Relaxed structures from a DFT study of these cases:
- an O vacancy with added 2 H near the interface of amorphous Al2O3 on bixbyite In2O3(001)
- an O vacancy near the interface of amorphous Al2O3 on bixbyite In2O3(001)

They can include metastable forms and reference structures, such as a clean host or a free molecule. Learned potentials proposed many of the starting structures, and made any amorphous part.

A periodic cell (Al44H2In48O137, charge +3, net moment 1 μB), relaxed in r2SCAN:
231
Lattice="10.1571 0 0 0 10.1571 0 0 0 26.5713" pbc="T T T"
O 6.542 4.066 0.081
O 2.002 4.546 0.285
O 3.902 9.476 0.319
In 2.695 7.786 0.93
In 0.229 9.848 1.039
In 7.902 2.709 1.079
In 0.102 4.973 1.058
In 7.618 7.767 1.114
In 5.312 0.581 1.213
In 2.721 2.791 1.214
In 5.358 5.44 1.223
O 9.324 1.254 2.059
O 1.207 6.451 2.115
O 6.32 9.106 2.099
O 4.22 4.04 2.197
O 4.013 6.796 2.304
O 8.752 4.145 2.447
O 9.079 8.676 2.437
O 1.725 9.174 2.381
O 3.672 1.337 2.511
O 6.797 6.353 2.49
O 6.517 1.755 2.585
O 1.382 3.632 2.661
In 7.827 0.131 3.276
In 2.658 5.253 3.267
In 9.973 2.681 3.636
In 0.471 7.766 3.604
In 5.51 7.77 3.616
In 4.917 2.676 3.714
In 2.652 0.162 3.94
In 7.781 5.228 4.006
O 3.989 8.727 4.724
O 8.728 1.269 4.835
O 1.328 1.696 4.801
O 6.428 3.688 4.785
O 9.093 6.815 4.764
O 6.778 9.206 4.815
O 3.639 4.14 4.865
O 1.714 6.348 4.853
O 4.077 1.341 5.24
O 9.188 4.03 5.223
O 6.299 6.445 5.196
O 1.23 9.11 5.172
In 7.732 7.781 6.136
In 5.197 9.963 6.133
In 0.128 0.488 6.163
In 2.66 2.704 6.154
In 7.753 2.697 6.158
In 5.195 4.904 6.165
In 0.136 5.589 6.152
In 2.64 7.782 6.151
O 6.291 1.365 7.133
O 4.059 6.431 7.138
O 9.162 9.116 7.15
O 1.232 4.051 7.158
O 6.757 4.11 7.514
O 8.701 6.352 7.511
O 3.597 9.205 7.525
O 1.678 1.283 7.561
O 9.071 1.724 7.604
O 3.979 3.657 7.627
O 1.32 6.835 7.641
O 6.376 8.743 7.567
In 7.693 0.174 8.288
In 2.647 5.225 8.341
In 4.822 7.781 8.635
In 0.458 2.714 8.672
In 5.522 2.7 8.686
In 9.897 7.757 8.683
In 7.731 5.228 9.008
In 2.641 0.174 9.058
O 9.077 3.645 9.835
O 6.336 6.788 9.763
O 6.758 1.269 9.91
O 3.965 1.743 9.906
O 1.674 4.137 9.95
O 3.621 6.327 9.896
O 8.576 9.188 9.861
O 1.244 8.766 9.988
O 1.182 1.387 10.347
O 6.307 4.057 10.258
O 9.14 6.434 10.311
O 4.034 9.131 10.307
In 2.671 7.708 11.149
In 10.059 10.072 11.063
In 5.161 0.541 11.23
In 7.712 2.727 11.186
In 0.1 4.854 11.232
In 5.191 5.582 11.211
In 7.511 7.803 11.159
In 2.631 2.729 11.281
H 9.742 7.619 11.655
O 4.067 4.092 12.199
O 1.244 6.432 12.274
O 9.342 8.275 12.272
O 6.274 9.188 12.251
O 9.131 1.134 12.541
O 6.349 1.91 12.585
O 8.708 4.05 12.6
O 6.693 6.373 12.602
O 3.951 6.935 12.677
O 3.601 1.379 12.805
O 1.334 3.659 12.78
In 2.698 5.319 13.418
O 1.221 9.403 13.358
H 0.467 10.018 13.449
In 7.394 0.315 13.541
In 4.895 2.871 13.792
In 9.954 2.74 13.886
In 0.422 7.481 13.931
In 5.459 7.742 13.936
In 7.802 5.292 14.079
In 2.713 0.331 14.344
O 8.847 6.95 14.832
O 3.804 4.376 14.874
O 6.966 8.979 14.881
O 4.125 9.092 15
O 6.616 3.67 15.079
O 1.935 6.707 15.14
O 0.957 1.32 15.2
O 5.746 1.27 15.152
O 8.533 1.315 15.268
O 9.292 4.16 15.291
O 6.14 6.266 15.375
Al 7.096 2.14 15.837
Al 8.016 8.072 15.9
Al 4.8 0.127 16.122
Al 9.823 0.55 16.246
O 3.331 1.18 16.297
O 1.562 3.818 16.343
Al 6.079 4.831 16.345
Al 3.179 4.57 16.488
O 9.395 9.043 16.615
Al 10.118 4.668 16.733
Al 1.876 2.055 16.823
Al 1.737 6.984 16.868
O 4.751 3.94 17.17
O 0.095 6.386 17.219
O 7.549 4.855 17.418
O 7.341 7.703 17.457
O 7.235 2.062 17.571
O 2.923 5.909 17.624
O 5.646 9.85 17.556
O 0.537 1.172 17.656
O 1.51 8.419 17.889
O 9.768 3.848 18.329
Al 9.883 8.128 18.31
O 2.486 2.845 18.426
Al 7.72 6.303 18.435
Al 8.002 3.399 18.492
Al 5.907 8.25 18.589
Al 4.235 3.137 18.662
Al 6.491 0.782 18.754
O 4.158 7.934 18.854
O 6.244 6.54 19.304
Al 2.637 8.697 19.273
Al 0.738 0.706 19.384
O 4.979 1.698 19.366
Al 1.111 3.602 19.395
Al 3.394 6.176 19.462
O 9.005 6.944 19.479
O 9.706 9.528 19.509
O 2.446 0.237 19.709
O 6.897 3.883 19.726
O 4.31 4.528 19.703
O 6.781 9.39 19.651
O 7.731 1.447 19.981
O 0.36 2.215 20.238
O 1.883 4.933 20.2
O 2.135 7.335 20.247
Al 5.997 5.332 20.606
Al 8.236 9.829 20.672
Al 3.995 0.976 20.812
Al 6.577 2.565 20.969
O 4.368 6.315 21.166
Al 8.647 6.798 21.292
O 3.164 2.462 21.499
Al 3.797 4.194 21.48
Al 1.704 6.173 21.639
O 5.61 1.229 21.736
Al 9.379 2.284 21.672
O 7.376 5.687 21.693
O 3.774 9.512 21.744
O 5.531 3.954 21.816
O 7.948 8.379 21.796
O 9.242 0.527 21.973
O 10.112 6.117 22.023
O 7.852 2.961 22.109
Al 4.048 7.739 22.199
O 0.235 3.421 22.559
O 2.57 4.683 22.648
Al 1.909 2.869 22.85
O 2.449 7.366 22.829
O 1.53 0.986 22.912
Al 6.996 4.237 23.115
Al 2.965 0 23.192
Al 0.057 0.064 23.396
Al 10.004 4.978 23.442
Al 6.992 8.303 23.353
Al 5.777 1.186 23.496
O 5.266 7.769 23.48
O 0.148 8.559 23.924
O 6.96 10.034 23.96
O 4.142 0.932 24.095
O 6.21 2.745 24.147
O 6.166 5.423 24.136
O 8.472 4.677 24.176
O 7.997 7.37 24.424
Al 1.793 7.708 24.529
O 1.755 3.161 24.617
O 0.925 5.879 24.558
O 2.52 9.362 24.637
O 9.54 1.076 24.74
Al 4.879 6.378 24.884
Al 2.394 4.902 25.19
O 4.172 4.605 25.314
Al 7.516 5.795 25.278
Al 7.976 0.376 25.36
O 3.179 6.818 25.421
Al 9.484 7.782 25.388
Al 0.521 2.267 25.556
Al 5.318 3.274 25.574
Al 3.256 0.485 25.738
O 6.06 6.755 26.271
O 0.916 8.081 26.296
O 8.652 9.169 26.284
O 4.255 2.018 26.409
O 1.625 1.175 26.509
O 6.968 1.202 26.475
O 9.633 3.242 26.526
O 8.828 6.354 26.534

A periodic cell (Al44H2In48O137, charge +4), relaxed in r2SCAN:
231
Lattice="10.1571 0 0 0 10.1571 0 0 0 26.5713" pbc="T T T"
O 6.528 4.041 0.106
O 2.002 4.567 0.283
O 3.897 9.478 0.331
In 2.7 7.781 0.914
In 0.096 4.983 1.036
In 0.232 9.841 1.029
In 7.9 2.704 1.08
In 7.61 7.764 1.101
In 5.313 0.58 1.208
In 2.718 2.796 1.192
In 5.352 5.434 1.212
O 9.33 1.244 2.079
O 1.19 6.446 2.138
O 6.32 9.104 2.11
O 4.211 4.046 2.204
O 4.008 6.799 2.311
O 1.721 9.17 2.397
O 3.671 1.341 2.514
O 8.759 4.146 2.462
O 6.793 6.352 2.502
O 9.073 8.662 2.455
O 6.52 1.747 2.601
O 1.395 3.623 2.665
In 7.831 0.127 3.268
In 2.649 5.256 3.251
In 9.976 2.688 3.621
In 0.475 7.777 3.611
In 5.511 7.769 3.605
In 4.915 2.677 3.695
In 2.652 0.168 3.931
In 7.79 5.236 4.003
O 4.002 8.732 4.736
O 8.733 1.272 4.85
O 1.329 1.711 4.813
O 6.423 3.697 4.772
O 9.106 6.826 4.829
O 6.788 9.213 4.834
O 3.628 4.148 4.87
O 1.725 6.356 4.879
O 6.317 6.456 5.221
O 1.239 9.121 5.202
O 4.075 1.349 5.251
O 9.189 4.045 5.252
In 2.662 2.714 6.148
In 7.746 2.691 6.129
In 5.18 4.91 6.129
In 7.734 7.797 6.148
In 5.203 9.968 6.121
In 0.137 0.518 6.16
In 0.153 5.6 6.164
In 2.665 7.793 6.151
O 6.295 1.362 7.133
O 1.248 4.083 7.178
O 4.088 6.441 7.163
O 9.164 9.159 7.164
O 6.725 4.096 7.474
O 1.668 1.305 7.586
O 9.062 1.762 7.646
O 3.973 3.658 7.634
O 8.745 6.396 7.647
O 6.4 8.753 7.594
O 3.622 9.207 7.55
O 1.355 6.869 7.681
In 7.692 0.197 8.303
In 2.681 5.239 8.35
In 5.508 2.683 8.668
In 0.45 2.773 8.672
In 4.873 7.783 8.656
In 9.96 7.863 8.655
In 7.641 5.207 8.94
In 2.655 0.19 9.055
O 9.066 3.812 9.834
O 6.459 6.818 9.816
O 6.763 1.296 9.906
O 3.959 1.744 9.909
O 3.692 6.33 9.909
O 8.613 9.192 9.891
O 1.696 4.169 9.967
O 1.269 8.816 10.065
O 6.29 4.069 10.232
O 1.178 1.45 10.346
O 4.048 9.132 10.314
O 9.422 6.673 10.589
In 10.037 0.034 11.062
In 5.149 0.557 11.239
In 7.699 2.767 11.205
H 10.027 7.175 11.166
In 2.72 7.695 11.151
In 2.66 2.744 11.304
In 0.15 4.803 11.309
In 5.248 5.595 11.258
In 7.588 7.881 11.265
O 4.1 4.079 12.212
O 6.288 9.231 12.234
O 9.003 1.332 12.386
O 1.273 6.518 12.355
O 9.455 8.693 12.531
O 6.261 1.937 12.551
O 8.694 4.121 12.597
O 6.758 6.429 12.595
O 3.996 6.921 12.668
O 3.499 1.3 12.806
O 1.334 3.704 12.759
H 9.54 9.273 13.31
In 2.744 5.311 13.44
In 7.347 0.37 13.549
In 4.853 2.791 13.868
In 9.928 2.778 13.899
In 5.455 7.744 13.983
In 7.776 5.296 14.129
In 0.482 7.404 14.135
In 2.543 0.29 14.382
O 0.759 9.379 14.695
O 8.797 6.977 14.828
O 6.971 8.959 14.843
O 3.754 4.258 14.868
O 4.105 9.123 14.931
O 5.818 1.228 15.125
O 1.035 1.643 15.131
O 6.656 3.602 15.08
O 8.616 1.231 15.173
O 2.061 6.554 15.211
O 9.298 4.214 15.283
O 6.033 6.132 15.276
Al 7.204 2.078 15.828
Al 7.997 8.108 15.943
Al 10.061 0.31 15.989
Al 4.778 0.143 16.089
O 3.344 1.222 16.217
O 1.564 3.913 16.414
Al 6.093 4.761 16.352
Al 3.18 4.638 16.48
Al 1.878 2.123 16.77
Al 10.111 4.684 16.757
O 9.252 9.046 16.786
Al 1.77 6.971 16.927
O 4.733 3.942 17.16
O 0.11 6.406 17.182
O 7.553 4.832 17.414
O 7.144 7.589 17.358
O 0.634 1.047 17.506
O 5.616 9.862 17.53
O 7.257 2.052 17.552
O 2.978 5.934 17.674
O 1.518 8.422 17.902
O 9.769 3.843 18.335
Al 9.884 8.174 18.329
O 2.481 2.817 18.425
Al 7.667 6.296 18.421
Al 8.015 3.365 18.516
Al 5.889 8.251 18.575
Al 6.504 0.78 18.722
Al 4.224 3.135 18.659
O 4.162 7.953 18.891
Al 0.778 0.711 19.278
O 6.234 6.548 19.349
Al 2.636 8.7 19.3
O 4.997 1.707 19.359
Al 1.124 3.594 19.396
O 8.967 6.971 19.432
Al 3.435 6.187 19.486
O 9.76 9.542 19.544
O 6.84 9.386 19.582
O 2.475 0.246 19.698
O 6.902 3.89 19.727
O 4.318 4.52 19.709
O 7.741 1.467 19.959
O 0.358 2.185 20.186
O 1.895 4.909 20.227
O 2.138 7.322 20.251
Al 6.002 5.32 20.623
Al 8.265 9.835 20.652
Al 3.989 0.972 20.795
Al 6.569 2.559 20.958
O 4.363 6.301 21.188
Al 8.635 6.8 21.266
O 3.162 2.455 21.503
Al 3.788 4.19 21.484
Al 9.376 2.276 21.63
Al 1.703 6.168 21.635
O 5.611 1.215 21.726
O 7.38 5.683 21.709
O 3.771 9.505 21.748
O 5.528 3.944 21.825
O 7.942 8.381 21.778
O 9.223 0.533 21.981
O 10.106 6.123 22.002
O 7.852 2.953 22.098
Al 4.046 7.735 22.205
O 0.236 3.418 22.519
O 2.574 4.676 22.678
Al 1.902 2.863 22.847
O 2.446 7.359 22.831
O 1.523 0.988 22.927
Al 7.003 4.222 23.111
Al 2.962 0.004 23.189
Al 6.995 8.299 23.339
Al 0.045 0.069 23.391
Al 10.004 4.974 23.416
Al 5.776 1.178 23.485
O 5.271 7.753 23.484
O 0.151 8.567 23.932
O 6.952 10.023 23.965
O 4.141 0.934 24.097
O 6.221 2.728 24.155
O 8.482 4.666 24.175
O 6.17 5.4 24.152
O 8 7.37 24.42
Al 1.794 7.708 24.517
O 1.728 3.166 24.619
O 0.91 5.888 24.554
O 2.529 9.356 24.638
O 9.531 1.068 24.752
Al 4.882 6.375 24.877
Al 2.386 4.902 25.171
O 4.168 4.603 25.328
Al 7.53 5.796 25.259
Al 7.969 0.364 25.36
O 3.179 6.819 25.422
Al 9.491 7.777 25.38
Al 0.508 2.26 25.554
Al 5.318 3.273 25.566
Al 3.258 0.479 25.733
O 6.065 6.752 26.277
O 0.915 8.082 26.311
O 8.652 9.158 26.292
O 4.256 2.014 26.413
O 1.623 1.174 26.513
O 6.977 1.179 26.499
O 9.635 3.23 26.549
O 8.828 6.348 26.534

A periodic cell (Al44H2In48O137, charge +2), relaxed in r2SCAN:
231
Lattice="10.1571 0 0 0 10.1571 0 0 0 26.5713" pbc="T T T"
O 6.51 4.051 0.107
O 1.982 4.56 0.259
O 3.89 9.491 0.329
In 2.69 7.791 0.92
In 0.092 4.991 1.04
In 0.224 9.85 1.036
In 7.889 2.716 1.089
In 7.606 7.776 1.109
In 5.302 0.594 1.218
In 2.714 2.811 1.196
In 5.353 5.452 1.224
O 9.325 1.259 2.074
O 1.192 6.463 2.126
O 6.318 9.119 2.114
O 4.206 4.058 2.202
O 4.011 6.815 2.313
O 1.723 9.188 2.395
O 3.669 1.361 2.519
O 8.753 4.162 2.462
O 6.796 6.364 2.507
O 9.075 8.674 2.454
O 6.515 1.76 2.604
O 1.385 3.651 2.654
In 7.833 0.141 3.285
In 2.653 5.273 3.265
In 9.982 2.704 3.635
In 0.481 7.79 3.624
In 5.522 7.786 3.628
In 4.918 2.699 3.716
In 2.662 0.186 3.951
In 7.8 5.256 4.026
O 4.012 8.756 4.732
O 8.747 1.292 4.842
O 1.347 1.738 4.807
O 6.437 3.714 4.779
O 9.111 6.844 4.833
O 6.798 9.222 4.842
O 3.644 4.17 4.871
O 1.735 6.381 4.862
O 9.208 4.064 5.249
O 6.327 6.474 5.228
O 1.246 9.142 5.195
O 4.095 1.37 5.258
In 0.155 0.542 6.176
In 2.679 2.743 6.178
In 7.766 2.706 6.153
In 5.193 4.933 6.165
In 0.171 5.617 6.192
In 2.682 7.809 6.163
In 7.745 7.814 6.189
In 5.226 9.993 6.161
O 6.339 1.378 7.148
O 1.271 4.099 7.197
O 4.105 6.47 7.183
O 9.178 9.178 7.17
O 6.765 4.128 7.473
O 3.636 9.236 7.521
O 1.702 1.319 7.56
O 9.097 1.779 7.631
O 4.005 3.707 7.64
O 8.762 6.422 7.643
O 1.358 6.872 7.633
O 6.423 8.784 7.626
In 7.757 0.209 8.376
In 2.694 5.291 8.413
In 5.543 2.713 8.685
In 0.49 2.754 8.706
In 4.86 7.825 8.701
In 10.005 7.899 8.676
In 7.69 5.222 8.966
In 2.668 0.201 9.059
O 9.103 3.804 9.83
O 6.469 6.827 9.784
O 6.798 1.326 9.908
O 3.997 1.762 9.857
O 1.73 4.159 9.966
O 3.647 6.444 9.973
O 1.324 8.806 9.959
O 8.74 9.249 9.983
O 6.34 4.088 10.232
O 1.209 1.427 10.335
O 4.121 9.191 10.279
O 9.459 6.62 10.498
H 9.995 7.117 11.141
In 7.765 2.761 11.214
In 5.249 5.616 11.245
In 7.598 7.899 11.212
In 5.184 0.606 11.252
In 2.699 2.71 11.291
In 0.193 4.781 11.324
In 2.747 7.91 11.341
In 0.128 10.06 11.339
O 4.138 4.061 12.151
O 6.302 9.251 12.222
O 9.073 1.306 12.394
O 1.27 6.443 12.363
O 6.335 1.972 12.559
O 8.758 4.092 12.616
O 6.804 6.411 12.558
O 4.052 6.895 12.698
O 9.207 8.439 12.68
O 3.626 1.331 12.764
O 1.372 3.641 12.751
In 2.788 5.262 13.352
H 8.588 8.438 13.45
In 7.426 0.393 13.522
In 4.855 2.725 13.9
In 10.019 2.696 13.932
In 2.445 10.092 13.934
In 5.512 7.766 13.955
In 7.799 5.256 14.109
In 0.529 7.381 14.094
O 7.215 8.842 14.679
O 3.791 4.26 14.81
O 8.898 6.837 14.933
O 4.156 9.158 14.888
O 1.158 1.443 15.038
O 5.946 1.153 15.103
O 6.644 3.578 15.088
O 0.966 9.071 15.146
O 8.705 1.183 15.202
O 6.072 6.141 15.232
O 9.261 4.076 15.33
O 2.118 6.362 15.278
Al 7.292 2.071 15.813
Al 4.745 0.211 16.049
Al 10.153 0.207 16.019
Al 8.056 8.037 15.959
O 3.505 1.405 16.281
Al 3.088 4.81 16.332
Al 6.048 4.769 16.302
O 1.564 3.868 16.364
Al 1.946 2.091 16.684
Al 10.133 4.676 16.727
Al 1.72 7.051 16.902
O 9.19 9.047 16.881
O 4.652 4.079 17.125
O 0.102 6.397 17.203
O 7.081 7.585 17.325
O 7.5 4.858 17.397
O 0.679 1.051 17.483
O 7.265 2.07 17.549
O 5.589 9.875 17.502
O 2.893 5.98 17.696
O 1.478 8.44 17.976
O 9.752 3.876 18.327
O 2.431 2.811 18.442
Al 7.624 6.316 18.402
Al 9.858 8.198 18.375
Al 7.994 3.428 18.463
Al 5.857 8.28 18.54
Al 4.166 3.164 18.561
Al 6.483 0.797 18.69
O 4.14 7.972 18.91
Al 0.785 0.741 19.25
O 4.992 1.766 19.348
Al 2.616 8.708 19.333
Al 1.103 3.603 19.372
O 6.211 6.574 19.358
O 8.92 6.99 19.437
Al 3.406 6.191 19.458
O 6.823 9.396 19.555
O 9.757 9.577 19.579
O 2.471 0.261 19.719
O 6.916 3.911 19.724
O 4.297 4.523 19.678
O 7.708 1.455 19.983
O 0.326 2.199 20.177
O 1.883 4.892 20.262
O 2.128 7.324 20.284
Al 5.968 5.319 20.598
Al 8.235 9.859 20.64
Al 3.96 1 20.766
Al 6.527 2.567 20.925
O 4.33 6.287 21.187
Al 8.592 6.808 21.258
Al 3.736 4.206 21.443
O 3.128 2.462 21.508
Al 9.325 2.284 21.598
Al 1.68 6.17 21.641
O 5.572 1.224 21.718
O 7.337 5.694 21.715
O 3.752 9.507 21.748
O 5.487 3.949 21.803
O 7.909 8.396 21.775
O 9.184 0.549 21.996
O 10.072 6.132 21.997
O 7.806 2.961 22.089
Al 4.017 7.734 22.189
O 0.196 3.415 22.515
O 2.549 4.678 22.696
Al 1.868 2.865 22.831
O 2.427 7.358 22.845
O 1.502 0.987 22.928
Al 6.966 4.24 23.085
Al 2.947 0.011 23.183
Al 6.966 8.311 23.331
Al 0.019 0.084 23.384
Al 9.974 4.976 23.403
Al 5.752 1.195 23.47
O 5.243 7.757 23.477
O 0.132 8.581 23.932
O 6.923 10.035 23.968
O 4.124 0.941 24.098
O 6.195 2.74 24.151
O 8.452 4.678 24.164
O 6.144 5.408 24.152
O 7.974 7.386 24.416
O 0.882 5.889 24.548
Al 1.778 7.72 24.522
O 1.702 3.159 24.607
O 2.516 9.366 24.638
O 9.512 1.073 24.761
Al 4.857 6.382 24.875
Al 2.361 4.893 25.14
Al 7.508 5.808 25.25
O 4.143 4.61 25.315
Al 7.946 0.373 25.359
O 3.159 6.832 25.429
Al 9.469 7.789 25.376
Al 0.49 2.265 25.557
Al 5.299 3.288 25.562
Al 3.248 0.49 25.729
O 6.046 6.761 26.274
O 0.897 8.092 26.308
O 8.631 9.166 26.29
O 4.243 2.026 26.412
O 1.611 1.183 26.514
O 6.964 1.192 26.503
O 9.616 3.242 26.544
O 8.81 6.359 26.527

A periodic cell (Al44H2In48O137, charge +1, net moment 1 μB), relaxed in r2SCAN:
231
Lattice="10.1571 0 0 0 10.1571 0 0 0 26.5713" pbc="T T T"
O 6.519 4.051 0.099
O 2.014 4.51 0.281
O 3.924 9.49 0.322
In 2.728 7.793 0.948
In 7.918 2.715 1.102
In 0.131 4.969 1.096
In 7.65 7.778 1.138
In 0.257 9.858 1.052
In 5.335 0.587 1.23
In 2.745 2.78 1.245
In 5.409 5.449 1.277
O 9.358 1.264 2.072
O 1.252 6.456 2.123
O 6.35 9.113 2.116
O 4.244 4.042 2.211
O 4.055 6.808 2.326
O 9.123 8.682 2.448
O 1.765 9.188 2.388
O 3.709 1.342 2.528
O 8.776 4.149 2.465
O 6.851 6.362 2.517
O 6.548 1.759 2.603
O 1.409 3.65 2.675
In 7.868 0.141 3.304
In 2.703 5.261 3.305
In 0.524 7.778 3.631
In 4.963 2.687 3.746
In 10.015 2.685 3.671
In 5.562 7.779 3.659
In 2.703 0.165 3.975
In 7.837 5.239 4.049
O 4.042 8.739 4.747
O 1.388 1.71 4.816
O 6.486 3.694 4.804
O 9.153 6.825 4.782
O 6.836 9.209 4.834
O 8.783 1.278 4.854
O 3.698 4.15 4.887
O 1.77 6.369 4.873
O 9.25 4.043 5.244
O 6.363 6.454 5.221
O 1.289 9.119 5.192
O 4.136 1.347 5.257
In 0.193 0.502 6.202
In 2.724 2.712 6.196
In 7.815 2.708 6.202
In 5.261 4.911 6.209
In 0.2 5.602 6.197
In 2.71 7.792 6.197
In 7.805 7.793 6.178
In 5.264 9.978 6.177
O 6.367 1.374 7.157
O 1.305 4.063 7.179
O 4.138 6.447 7.17
O 9.235 9.127 7.179
O 6.83 4.131 7.535
O 8.78 6.372 7.536
O 3.681 9.212 7.548
O 1.751 1.293 7.58
O 9.146 1.735 7.624
O 6.455 8.76 7.589
O 4.056 3.662 7.652
O 1.392 6.846 7.667
In 7.777 0.177 8.35
In 2.725 5.236 8.387
In 0.527 2.728 8.717
In 5.601 2.704 8.737
In 4.931 7.79 8.697
In 9.986 7.785 8.743
In 7.802 5.255 9.049
In 2.724 0.183 9.088
O 9.148 3.676 9.846
O 6.47 6.843 9.826
O 6.832 1.273 9.924
O 4.053 1.731 9.933
O 3.708 6.35 9.919
O 8.707 9.207 9.915
O 1.75 4.143 9.969
O 1.34 8.795 9.999
O 6.397 4.066 10.274
O 9.228 6.452 10.329
O 4.126 9.141 10.32
O 1.269 1.38 10.356
In 7.801 2.726 11.237
In 5.299 5.605 11.228
In 2.753 7.75 11.183
In 0.019 10.082 11.174
In 5.255 0.519 11.291
In 2.704 2.7 11.307
In 0.162 4.892 11.262
In 7.786 7.776 11.287
O 4.176 4.045 12.155
O 1.315 6.492 12.261
O 6.358 9.134 12.266
O 9.201 1.391 12.409
O 6.443 1.822 12.603
O 8.768 4.113 12.612
O 6.797 6.371 12.593
O 9.288 8.809 12.639
O 1.383 3.696 12.736
O 4.04 6.911 12.66
O 3.58 1.287 12.843
H 1.892 9.15 12.877
In 2.782 5.287 13.323
In 7.719 0.146 13.427
In 4.906 2.737 13.79
In 0.495 7.651 13.806
In 10.036 2.77 13.887
In 5.532 7.736 13.92
In 7.746 5.198 14.106
In 2.569 0.063 14.302
O 8.96 6.813 14.62
H 8.324 7.574 14.659
O 3.758 4.22 14.804
O 7.206 8.768 14.825
O 4.203 9.063 15.021
O 5.792 1.224 15.089
O 1.028 1.378 15.094
O 6.601 3.578 15.092
O 5.98 6.116 15.211
O 2.013 6.312 15.163
O 8.593 1.032 15.293
O 9.211 4.063 15.339
O 1.033 8.873 15.489
Al 7.2 2.034 15.773
Al 4.772 0.2 16.078
Al 10.087 0.163 16.12
Al 2.958 4.902 16.218
O 3.333 1.164 16.318
Al 5.901 4.755 16.262
O 1.505 3.859 16.392
Al 7.389 8.954 16.522
Al 1.559 7.313 16.635
Al 1.867 2.073 16.747
Al 10.09 4.748 16.685
O 0.017 6.481 17.147
O 9.035 9.15 17.065
O 4.517 4.11 17.173
O 6.1 10.022 17.226
O 7.337 4.917 17.391
O 7.21 2.156 17.533
O 2.778 6.142 17.529
O 6.877 7.621 17.473
O 0.621 1.024 17.559
O 1.382 8.396 18.113
O 9.627 3.872 18.238
Al 7.88 3.52 18.404
Al 7.488 6.315 18.427
Al 9.782 8.101 18.392
O 2.352 2.776 18.457
Al 4.079 3.169 18.605
O 4.192 8.611 18.623
Al 6.524 0.877 18.708
Al 5.812 8.209 18.814
Al 2.828 5.803 19.242
Al 0.716 0.634 19.313
O 4.93 1.72 19.282
Al 0.909 3.518 19.274
Al 2.655 8.706 19.315
O 6.124 6.589 19.517
O 8.824 6.927 19.451
O 6.752 9.461 19.613
O 6.833 3.937 19.734
O 9.682 9.483 19.661
O 2.376 0.221 19.849
O 4.009 4.526 19.758
O 7.71 1.472 19.997
O 1.426 5.01 19.985
O 0.255 2.143 20.166
O 2.482 7.217 20.292
Al 8.195 9.845 20.695
Al 3.959 0.961 20.774
Al 6.001 5.363 20.78
Al 6.558 2.57 20.956
Al 8.602 6.801 21.293
Al 9.319 2.248 21.61
O 3.191 2.463 21.558
Al 3.859 4.245 21.586
O 4.53 6.113 21.587
O 5.596 1.206 21.702
Al 1.676 6.193 21.653
O 5.556 3.874 21.834
O 7.434 5.628 21.782
O 7.855 8.367 21.795
O 3.809 9.462 21.771
O 9.171 0.522 22.028
O 10.092 6.184 22.031
O 7.824 2.927 22.123
Al 4.054 7.669 22.252
O 0.177 3.397 22.491
O 2.41 4.69 22.465
Al 1.851 2.845 22.774
O 2.416 7.377 22.845
O 1.518 0.966 22.907
Al 7.035 4.194 23.158
Al 2.973 10.146 23.182
Al 0.04 0.076 23.404
Al 10.017 4.963 23.413
Al 6.969 8.311 23.394
Al 5.771 1.184 23.466
O 5.251 7.793 23.583
O 0.144 8.575 23.944
O 6.956 10.044 23.979
O 4.146 0.932 24.093
O 6.228 2.72 24.168
O 8.51 4.658 24.207
O 6.2 5.395 24.171
O 8.002 7.375 24.438
O 1.709 3.197 24.548
O 0.933 5.876 24.545
Al 1.797 7.717 24.552
O 2.533 9.365 24.644
O 9.544 1.089 24.762
Al 4.893 6.367 24.884
O 4.138 4.579 25.18
Al 2.374 4.904 25.201
Al 7.543 5.797 25.291
Al 7.98 0.389 25.372
O 3.183 6.806 25.45
Al 9.49 7.795 25.401
Al 0.529 2.29 25.553
Al 5.305 3.285 25.561
Al 3.277 0.492 25.732
O 6.07 6.736 26.29
O 0.929 8.082 26.306
O 8.661 9.177 26.293
O 4.264 2.028 26.41
O 1.647 1.198 26.495
O 6.99 1.202 26.506
O 9.647 3.251 26.544
O 8.848 6.359 26.546
